Relaxed structures from a DFT study of W on Cu's site at the intrinsic stacking fault on (111) in Cu (Fm-3m)

They can include metastable forms and reference structures, such as a clean host or a free molecule. Learned potentials proposed many of the starting structures, and made any amorphous part.

A guest at one site (Cu131W), relaxed in r2SCAN:
132
Lattice="7.5852 -4.3793 0 0 8.7586 0 0 0 22.7193" pbc="T T T"
Cu 3.789 -0.728 2.049
Cu 1.264 3.646 2.049
Cu 6.324 3.651 2.049
Cu 5.057 -2.92 2.054
Cu 7.584 -2.919 2.053
Cu 6.322 -0.73 2.054
Cu 2.529 1.46 2.053
Cu 5.057 1.459 2.054
Cu 3.792 3.649 2.054
Cu 0 5.84 2.054
Cu 2.529 5.84 2.054
Cu 1.264 8.028 2.053
Cu 6.319 -3.649 4.114
Cu 5.05 -1.456 4.107
Cu 7.584 -1.459 4.114
Cu 1.264 0.73 4.105
Cu 3.794 0.731 4.114
Cu 6.321 0.73 4.118
Cu 2.53 2.921 4.114
Cu 5.063 2.923 4.107
Cu 1.264 5.102 4.107
Cu 3.793 5.109 4.118
Cu 0 7.297 4.114
Cu 2.529 7.297 4.114
Cu 3.787 -2.187 6.181
Cu 6.308 -2.182 6.163
Cu 2.529 -0.001 6.162
Cu 5.051 0.003 6.181
Cu 1.264 2.191 6.162
Cu 3.806 2.197 6.163
Cu 6.326 2.193 6.181
Cu 0 4.373 6.181
Cu 2.528 4.373 6.181
Cu 5.062 4.382 6.181
Cu 7.584 4.379 6.162
Cu 1.264 6.554 6.163
Cu 5.045 -2.909 8.24
Cu 7.568 -2.909 8.205
Cu 6.306 -0.725 8.24
Cu 2.546 1.47 8.205
Cu 5.068 1.47 8.24
Cu 3.807 3.654 8.24
Cu 0.003 5.824 8.24
Cu 2.525 5.824 8.24
Cu 1.264 8.009 8.205
Cu 3.781 -0.723 8.25
Cu 1.264 3.636 8.25
Cu 6.333 3.656 8.25
Cu 5.044 -1.452 10.319
Cu 7.554 -1.438 10.318
W 1.264 0.73 10.32
Cu 3.828 0.746 10.318
Cu 6.321 0.73 10.318
Cu 2.56 2.942 10.318
Cu 5.07 2.927 10.319
Cu 7.582 2.881 10.318
Cu 1.264 5.094 10.319
Cu 3.793 5.109 10.318
Cu 6.286 5.125 10.318
Cu 2.532 7.26 10.318
Cu 5.046 -2.911 12.403
Cu 7.568 -2.91 12.433
Cu 3.783 -0.724 12.396
Cu 6.309 -0.725 12.403
Cu 2.545 1.47 12.433
Cu 5.067 1.468 12.403
Cu 1.264 3.638 12.396
Cu 3.805 3.654 12.403
Cu 6.331 3.655 12.396
Cu 0.002 5.826 12.403
Cu 2.527 5.826 12.403
Cu 1.264 8.009 12.433
Cu 5.055 -1.459 14.464
Cu 7.582 -1.453 14.482
Cu 1.264 0.73 14.481
Cu 3.8 0.729 14.482
Cu 6.321 0.73 14.465
Cu 2.531 2.927 14.482
Cu 5.058 2.92 14.464
Cu 7.58 2.913 14.482
Cu 1.264 5.108 14.464
Cu 3.793 5.109 14.465
Cu 6.313 5.108 14.482
Cu 2.533 7.293 14.482
Cu 3.799 -2.192 16.533
Cu 6.322 -2.19 16.534
Cu 2.529 -0.001 16.535
Cu 5.062 -0.004 16.533
Cu 1.264 2.191 16.535
Cu 3.791 2.189 16.534
Cu 6.315 2.187 16.533
Cu 0.001 4.386 16.533
Cu 2.527 4.386 16.533
Cu 5.052 4.375 16.533
Cu 7.584 4.379 16.535
Cu 1.264 6.57 16.534
Cu 1.264 -0.731 18.594
Cu 3.793 -0.73 18.59
Cu 6.324 -0.73 18.594
Cu -0.001 1.46 18.594
Cu 2.529 1.46 18.594
Cu 5.055 1.457 18.594
Cu 7.583 1.463 18.594
Cu 1.264 3.65 18.59
Cu 3.789 3.649 18.594
Cu 6.321 3.649 18.59
Cu 2.53 5.842 18.594
Cu 5.058 5.836 18.594
Cu 5.057 -1.46 20.65
Cu 1.264 0.73 20.649
Cu 5.056 2.919 20.65
Cu 1.264 5.11 20.65
Cu 2.53 -1.458 20.655
Cu 3.792 0.728 20.655
Cu 6.321 0.73 20.653
Cu 0.002 2.92 20.655
Cu 2.526 2.92 20.655
Cu 7.584 2.921 20.655
Cu 3.793 5.109 20.653
Cu 6.322 5.107 20.655
Cu 3.794 -2.19 22.713
Cu 6.321 -2.19 22.71
Cu 0.002 0.001 22.712
Cu 2.526 0.001 22.712
Cu 5.058 -0.001 22.713
Cu 1.264 2.187 22.712
Cu 3.792 2.19 22.71
Cu 6.32 2.189 22.713
Cu 0 4.38 22.713
Cu 2.528 4.38 22.713
Cu 5.056 4.378 22.713
Cu 1.264 6.569 22.71

A guest at one site (Cu131W), relaxed in r2SCAN:
132
Lattice="7.5852 -4.3793 0 0 8.7586 0 0 0 22.7193" pbc="T T T"
Cu 6.315 -0.727 2.043
Cu 2.528 1.46 2.044
Cu 6.327 3.653 2.043
Cu 2.528 5.832 2.043
Cu 5.057 -2.92 2.052
Cu 7.584 -2.919 2.052
Cu 3.792 -0.731 2.052
Cu 5.058 1.46 2.052
Cu 1.263 3.65 2.052
Cu 3.794 3.65 2.052
Cu 0 5.839 2.052
Cu 1.264 8.027 2.052
Cu 6.324 -3.647 4.116
Cu 5.053 -1.458 4.116
Cu 7.573 -1.453 4.101
Cu 1.264 0.73 4.104
Cu 3.793 0.73 4.104
Cu 6.317 0.733 4.116
Cu 2.528 2.92 4.104
Cu 5.069 2.926 4.101
Cu 1.263 5.105 4.116
Cu 3.793 5.105 4.116
Cu 0.004 7.3 4.116
Cu 2.528 7.285 4.101
Cu 6.311 -2.183 6.178
Cu 0.004 0.003 6.182
Cu 2.528 -0.022 6.152
Cu 5.052 0.003 6.182
Cu 7.575 0.005 6.178
Cu 1.245 2.201 6.152
Cu 3.812 2.201 6.152
Cu 6.331 2.196 6.178
Cu 2.528 4.374 6.182
Cu 5.067 4.385 6.178
Cu 1.265 6.557 6.178
Cu 3.792 6.557 6.178
Cu 5.057 -2.92 8.249
Cu 0 5.839 8.249
Cu 7.549 -2.918 8.251
Cu 3.81 -0.762 8.251
Cu 6.32 -0.729 8.251
W 2.528 1.46 8.257
Cu 5.093 1.461 8.251
Cu 1.245 3.68 8.251
Cu 3.812 3.68 8.251
Cu 6.322 3.65 8.251
Cu 2.528 5.838 8.251
Cu 1.247 7.997 8.251
Cu 2.528 -1.455 10.328
Cu 5.066 -1.465 10.327
Cu 6.33 0.724 10.327
Cu 0.004 2.917 10.328
Cu 5.052 2.917 10.328
Cu 7.576 2.914 10.327
Cu 1.264 5.12 10.327
Cu 3.792 5.12 10.327
Cu 6.312 5.104 10.327
Cu 1.244 0.718 10.354
Cu 3.812 0.718 10.354
Cu 2.528 2.942 10.354
Cu 5.057 -2.92 12.399
Cu 7.578 -2.917 12.413
Cu 3.794 -0.737 12.413
Cu 6.319 -0.729 12.395
Cu 2.528 1.46 12.406
Cu 5.064 1.462 12.413
Cu 1.259 3.655 12.413
Cu 3.798 3.655 12.413
Cu 6.323 3.651 12.395
Cu 0 5.839 12.399
Cu 2.528 5.836 12.395
Cu 1.262 8.021 12.413
Cu 5.061 -1.462 14.471
Cu 7.582 -1.458 14.468
Cu 1.265 0.73 14.467
Cu 3.792 0.73 14.467
Cu 6.325 0.728 14.471
Cu 2.528 2.919 14.467
Cu 5.06 2.921 14.468
Cu 7.581 2.917 14.471
Cu 1.264 5.114 14.471
Cu 3.793 5.114 14.471
Cu 6.317 5.107 14.471
Cu 2.528 7.295 14.468
Cu 3.794 -2.187 16.531
Cu 6.323 -2.192 16.531
Cu 0 0 16.524
Cu 2.528 -0.001 16.526
Cu 5.057 0 16.524
Cu 1.264 2.19 16.526
Cu 3.793 2.19 16.526
Cu 6.319 2.187 16.531
Cu 0.003 4.379 16.531
Cu 2.528 4.379 16.524
Cu 5.054 4.379 16.531
Cu 1.263 6.571 16.531
Cu 5.057 -2.92 18.589
Cu 1.264 -0.728 18.59
Cu 3.793 -0.728 18.59
Cu 6.32 -0.729 18.586
Cu 0.001 1.458 18.59
Cu 2.528 1.46 18.582
Cu 5.055 1.458 18.59
Cu 1.266 3.649 18.59
Cu 3.791 3.649 18.59
Cu 6.322 3.65 18.586
Cu 0 5.839 18.589
Cu 2.528 5.838 18.586
Cu 2.528 -1.46 20.646
Cu 5.058 -1.46 20.649
Cu 1.267 0.732 20.648
Cu 3.789 0.732 20.648
Cu 6.321 0.729 20.649
Cu 0 2.92 20.646
Cu 2.528 2.916 20.648
Cu 5.057 2.92 20.646
Cu 7.584 2.92 20.649
Cu 1.265 5.11 20.649
Cu 3.792 5.11 20.649
Cu 6.321 5.108 20.649
Cu 3.793 -2.189 22.709
Cu 6.322 -2.19 22.709
Cu 0.003 0.002 22.705
Cu 2.528 -0.001 22.71
Cu 5.054 0.002 22.705
Cu 1.263 2.19 22.71
Cu 3.794 2.19 22.71
Cu 6.32 2.189 22.709
Cu 0.001 4.379 22.709
Cu 2.528 4.376 22.705
Cu 5.056 4.379 22.709
Cu 1.264 6.57 22.709

A guest at one site (Cu131W), relaxed in r2SCAN:
132
Lattice="7.5852 -4.3793 0 0 8.7586 0 0 0 22.7193" pbc="T T T"
Cu 5.044 -2.912 2.037
Cu 1.265 -0.73 2.04
Cu 0 1.46 2.04
Cu 2.541 1.467 2.037
Cu 6.321 3.649 2.04
Cu 0 5.825 2.037
Cu 3.789 -0.727 2.052
Cu 6.32 -0.734 2.052
Cu 5.061 1.461 2.052
Cu 1.265 3.645 2.052
Cu 3.796 3.652 2.052
Cu 2.524 5.841 2.052
Cu 6.301 -3.638 4.086
Cu 2.523 -1.457 4.118
Cu 5.046 -1.454 4.114
Cu 1.284 0.741 4.086
Cu 3.803 0.737 4.114
Cu 6.322 0.718 4.114
Cu 0 2.914 4.118
Cu 2.539 2.925 4.114
Cu 5.062 2.922 4.118
Cu 1.264 5.097 4.114
Cu 3.782 5.116 4.114
Cu 0 7.276 4.086
Cu 3.792 -2.189 6.188
Cu 6.302 -2.159 6.188
W 0 0 6.187
Cu 2.565 0.001 6.188
Cu 5.057 0 6.188
Cu 1.283 2.221 6.188
Cu 3.794 2.19 6.188
Cu 6.303 2.158 6.188
Cu 0 4.378 6.188
Cu 2.528 4.379 6.188
Cu 5.021 4.38 6.188
Cu 1.282 6.537 6.188
Cu 5.061 -2.922 8.257
Cu 1.284 -0.741 8.287
Cu 3.803 -0.736 8.261
Cu 6.322 -0.718 8.261
Cu 0 1.482 8.287
Cu 2.524 1.457 8.257
Cu 5.046 1.454 8.261
Cu 3.783 3.643 8.261
Cu 6.302 3.638 8.287
Cu 1.264 3.661 8.261
Cu 0 5.844 8.257
Cu 2.539 5.834 8.261
Cu 6.321 -3.649 10.336
Cu 2.54 -1.466 10.34
Cu 5.061 -1.461 10.326
Cu 1.264 0.73 10.336
Cu 3.79 0.727 10.326
Cu 6.32 0.734 10.326
Cu 0 2.933 10.34
Cu 2.524 2.918 10.326
Cu 5.045 2.913 10.34
Cu 1.265 5.113 10.326
Cu 3.796 5.106 10.326
Cu 0 7.299 10.336
Cu 5.054 -2.918 12.401
Cu 1.265 -0.73 12.401
Cu 3.797 -0.729 12.403
Cu 6.319 -0.727 12.403
Cu 0 1.46 12.401
Cu 2.531 1.461 12.401
Cu 5.055 1.456 12.403
Cu 3.789 3.65 12.403
Cu 6.32 3.649 12.401
Cu 1.267 3.653 12.403
Cu 0 5.836 12.401
Cu 2.53 5.835 12.403
Cu 6.32 -3.649 14.463
Cu 2.528 -1.46 14.461
Cu 5.059 -1.46 14.468
Cu 1.265 0.731 14.463
Cu 3.791 0.728 14.468
Cu 6.32 0.732 14.468
Cu 0 2.919 14.461
Cu 2.526 2.92 14.468
Cu 5.057 2.92 14.461
Cu 1.265 5.111 14.468
Cu 3.794 5.107 14.468
Cu 0 7.298 14.463
Cu 3.792 -2.189 16.522
Cu 6.323 -2.19 16.526
Cu 0 0 16.518
Cu 2.527 -0.002 16.526
Cu 5.057 0 16.526
Cu 1.262 2.189 16.526
Cu 3.793 2.19 16.522
Cu 6.32 2.191 16.526
Cu 0 4.379 16.522
Cu 2.528 4.379 16.526
Cu 5.058 4.378 16.526
Cu 1.265 6.571 16.526
Cu 5.057 -2.92 18.582
Cu 1.261 -0.728 18.584
Cu 3.793 -0.731 18.585
Cu 6.321 -0.729 18.585
Cu 0 1.456 18.584
Cu 2.528 1.46 18.582
Cu 5.056 1.46 18.585
Cu 3.792 3.648 18.585
Cu 1.264 3.65 18.585
Cu 6.324 3.651 18.584
Cu 0 5.839 18.582
Cu 2.529 5.839 18.585
Cu 6.32 -3.649 20.646
Cu 2.525 -1.458 20.641
Cu 5.058 -1.46 20.645
Cu 1.265 0.73 20.646
Cu 3.792 0.729 20.645
Cu 6.321 0.731 20.645
Cu 0 2.916 20.641
Cu 2.527 2.919 20.645
Cu 5.06 2.921 20.641
Cu 1.264 5.11 20.645
Cu 3.794 5.108 20.645
Cu 0 7.298 20.646
Cu 3.787 -2.186 22.698
Cu 6.32 -2.189 22.707
Cu 0 0 22.699
Cu 2.529 0.001 22.707
Cu 5.057 0 22.707
Cu 1.265 2.19 22.707
Cu 3.798 2.193 22.698
Cu 6.321 2.188 22.707
Cu 0 4.373 22.698
Cu 2.528 4.379 22.707
Cu 5.056 4.38 22.707
Cu 1.264 6.568 22.707

A guest at one site (Cu131W), relaxed in r2SCAN:
132
Lattice="7.5852 -4.3793 0 0 8.7586 0 0 0 22.7193" pbc="T T T"
Cu 5.057 -2.92 2.059
Cu 7.549 -2.919 2.059
Cu 3.811 -0.761 2.059
Cu 6.321 -0.73 2.059
W 2.528 1.46 2.059
Cu 5.093 1.46 2.059
Cu 6.321 3.649 2.059
Cu 1.246 3.681 2.059
Cu 3.811 3.681 2.059
Cu 0 5.839 2.059
Cu 2.528 5.839 2.059
Cu 1.246 7.997 2.059
Cu 2.528 -1.454 4.129
Cu 5.068 -1.465 4.133
Cu 6.331 0.723 4.133
Cu 0.005 2.917 4.129
Cu 5.052 2.917 4.129
Cu 7.574 2.914 4.133
Cu 1.265 5.121 4.133
Cu 3.792 5.121 4.133
Cu 6.311 5.102 4.133
Cu 1.245 0.719 4.16
Cu 3.812 0.719 4.16
Cu 2.528 2.942 4.16
Cu 3.793 -2.185 6.195
Cu 6.325 -2.193 6.195
Cu 2.528 0 6.206
Cu 5.069 -0.007 6.21
Cu 1.264 2.19 6.206
Cu 3.793 2.19 6.206
Cu 6.317 2.187 6.195
Cu 0.004 4.378 6.195
Cu 2.528 4.393 6.21
Cu 5.052 4.378 6.195
Cu 7.573 4.372 6.21
Cu 1.263 6.574 6.195
Cu 5.057 -2.92 8.258
Cu 7.584 -2.92 8.258
Cu 3.794 -0.73 8.258
Cu 6.327 -0.733 8.267
Cu 2.528 1.46 8.265
Cu 5.058 1.459 8.258
Cu 6.315 3.646 8.267
Cu 1.264 3.65 8.258
Cu 3.792 3.65 8.258
Cu 0 5.839 8.258
Cu 2.528 5.846 8.267
Cu 1.263 8.028 8.258
Cu 6.322 -3.648 10.323
Cu 2.528 -1.456 10.328
Cu 5.055 -1.459 10.323
Cu 1.263 0.729 10.322
Cu 3.794 0.729 10.322
Cu 6.32 0.731 10.323
Cu 0.003 2.918 10.328
Cu 2.528 2.921 10.322
Cu 5.054 2.918 10.328
Cu 1.264 5.108 10.323
Cu 3.793 5.108 10.323
Cu 0.001 7.299 10.323
Cu 5.057 -2.92 12.393
Cu 1.263 -0.728 12.396
Cu 3.794 -0.728 12.396
Cu 6.321 -0.73 12.391
Cu 0.001 1.458 12.396
Cu 2.528 1.46 12.388
Cu 5.056 1.458 12.396
Cu 1.266 3.65 12.396
Cu 3.791 3.65 12.396
Cu 6.321 3.649 12.391
Cu 0 5.839 12.393
Cu 2.528 5.839 12.391
Cu 2.528 -1.459 14.455
Cu 5.058 -1.46 14.458
Cu 1.267 0.732 14.458
Cu 3.79 0.732 14.458
Cu 6.322 0.729 14.458
Cu 0.001 2.919 14.455
Cu 2.528 2.916 14.458
Cu 5.056 2.919 14.455
Cu 7.584 2.919 14.458
Cu 1.265 5.111 14.458
Cu 3.792 5.111 14.458
Cu 6.32 5.108 14.458
Cu 3.793 -2.188 16.517
Cu 6.322 -2.191 16.517
Cu 0.003 0.002 16.513
Cu 2.528 -0.001 16.518
Cu 5.054 0.002 16.513
Cu 1.263 2.19 16.518
Cu 3.794 2.19 16.518
Cu 6.32 2.189 16.517
Cu 0.001 4.379 16.517
Cu 2.528 4.376 16.513
Cu 5.055 4.379 16.517
Cu 1.264 6.57 16.517
Cu 5.057 -2.92 18.579
Cu 7.584 -2.919 18.579
Cu 3.793 -0.731 18.579
Cu 6.315 -0.727 18.57
Cu 2.528 1.46 18.572
Cu 5.058 1.46 18.579
Cu 1.263 3.65 18.579
Cu 3.794 3.65 18.579
Cu 6.327 3.653 18.57
Cu 0 5.839 18.579
Cu 2.528 5.832 18.57
Cu 1.264 8.028 18.579
Cu 6.324 -3.646 20.642
Cu 5.052 -1.458 20.642
Cu 7.573 -1.453 20.628
Cu 1.264 0.73 20.631
Cu 3.793 0.73 20.631
Cu 6.317 0.733 20.642
Cu 2.528 2.92 20.631
Cu 5.069 2.927 20.628
Cu 1.263 5.105 20.642
Cu 3.793 5.105 20.642
Cu 0.004 7.3 20.642
Cu 2.528 7.285 20.628
Cu 6.311 -2.183 22.705
Cu 0.005 0.003 22.708
Cu 2.528 -0.023 22.678
Cu 5.052 0.003 22.708
Cu 7.574 0.006 22.705
Cu 1.244 2.201 22.678
Cu 3.812 2.201 22.678
Cu 6.331 2.196 22.705
Cu 2.528 4.374 22.708
Cu 5.068 4.385 22.705
Cu 1.265 6.557 22.705
Cu 3.792 6.557 22.705

A guest at one site (Cu131W), relaxed in r2SCAN:
132
Lattice="7.5852 -4.3793 0 0 8.7586 0 0 0 22.7193" pbc="T T T"
Cu 5.062 -2.922 2.065
Cu 1.284 -0.741 2.096
Cu 3.803 -0.737 2.069
Cu 6.322 -0.718 2.069
Cu 0 1.482 2.096
Cu 2.524 1.457 2.065
Cu 5.046 1.454 2.069
Cu 3.782 3.643 2.069
Cu 6.301 3.638 2.096
Cu 1.263 3.662 2.069
Cu 0 5.845 2.065
Cu 2.539 5.834 2.069
Cu 6.321 -3.649 4.143
Cu 2.541 -1.467 4.146
Cu 5.061 -1.461 4.131
Cu 1.265 0.73 4.143
Cu 3.789 0.727 4.131
Cu 6.32 0.734 4.131
Cu 0 2.934 4.146
Cu 2.524 2.918 4.131
Cu 5.045 2.912 4.146
Cu 1.265 5.114 4.131
Cu 3.796 5.106 4.131
Cu 0 7.298 4.143
Cu 3.798 -2.193 6.203
Cu 6.321 -2.189 6.195
Cu 0 0 6.202
Cu 2.529 -0.001 6.195
Cu 5.057 0 6.195
Cu 1.264 2.191 6.195
Cu 3.787 2.186 6.203
Cu 6.32 2.189 6.195
Cu 0 4.386 6.203
Cu 2.528 4.379 6.195
Cu 5.056 4.379 6.195
Cu 1.265 6.568 6.195
Cu 5.06 -2.921 8.26
Cu 1.265 -0.73 8.255
Cu 3.792 -0.729 8.256
Cu 6.321 -0.731 8.256
Cu 0 1.461 8.255
Cu 2.525 1.458 8.26
Cu 5.058 1.46 8.256
Cu 1.265 3.648 8.256
Cu 6.32 3.649 8.255
Cu 3.794 3.65 8.256
Cu 0 5.842 8.26
Cu 2.527 5.839 8.256
Cu 6.323 -3.651 10.32
Cu 2.528 -1.46 10.322
Cu 5.056 -1.459 10.319
Cu 1.262 0.729 10.32
Cu 3.793 0.73 10.319
Cu 6.321 0.729 10.319
Cu 0 2.919 10.322
Cu 2.529 2.92 10.319
Cu 5.057 2.92 10.322
Cu 1.264 5.108 10.319
Cu 3.792 5.11 10.319
Cu 0 7.301 10.32
Cu 5.057 -2.92 12.388
Cu 1.262 -0.729 12.39
Cu 3.793 -0.73 12.39
Cu 6.321 -0.729 12.39
Cu 0 1.457 12.39
Cu 2.528 1.46 12.388
Cu 5.056 1.459 12.39
Cu 3.792 3.649 12.39
Cu 1.264 3.65 12.39
Cu 6.323 3.651 12.39
Cu 0 5.839 12.388
Cu 2.529 5.839 12.39
Cu 2.525 -1.458 14.45
Cu 0 2.916 14.45
Cu 5.06 2.921 14.45
Cu 6.32 -3.649 14.455
Cu 5.058 -1.46 14.454
Cu 1.265 0.73 14.455
Cu 3.792 0.729 14.454
Cu 6.321 0.731 14.454
Cu 2.527 2.919 14.454
Cu 1.265 5.11 14.454
Cu 3.794 5.108 14.454
Cu 0 7.298 14.455
Cu 3.787 -2.186 16.506
Cu 6.32 -2.189 16.515
Cu 0 0 16.508
Cu 2.529 0.001 16.515
Cu 5.057 0 16.515
Cu 1.265 2.19 16.515
Cu 3.798 2.193 16.506
Cu 6.321 2.189 16.515
Cu 0 4.373 16.506
Cu 2.528 4.379 16.515
Cu 5.056 4.38 16.515
Cu 1.264 6.568 16.515
Cu 5.045 -2.912 18.564
Cu 1.265 -0.73 18.567
Cu 3.789 -0.727 18.579
Cu 6.32 -0.734 18.579
Cu 0 1.46 18.567
Cu 2.541 1.467 18.564
Cu 5.061 1.461 18.579
Cu 1.265 3.645 18.579
Cu 6.321 3.649 18.567
Cu 3.796 3.652 18.579
Cu 0 5.825 18.564
Cu 2.524 5.841 18.579
Cu 6.301 -3.638 20.614
Cu 2.524 -1.457 20.644
Cu 5.046 -1.454 20.64
Cu 1.284 0.741 20.614
Cu 3.803 0.737 20.64
Cu 6.322 0.718 20.64
Cu 0 2.914 20.644
Cu 2.539 2.925 20.64
Cu 5.062 2.922 20.644
Cu 1.263 5.097 20.64
Cu 3.782 5.116 20.64
Cu 0 7.276 20.614
Cu 3.793 -2.19 22.714
Cu 6.303 -2.158 22.714
W 0 0 22.714
Cu 2.565 0 22.714
Cu 5.057 0 22.714
Cu 1.282 2.221 22.714
Cu 3.793 2.19 22.714
Cu 6.303 2.158 22.714
Cu 0 4.379 22.714
Cu 2.528 4.379 22.714
Cu 5.021 4.379 22.714
Cu 1.282 6.538 22.714
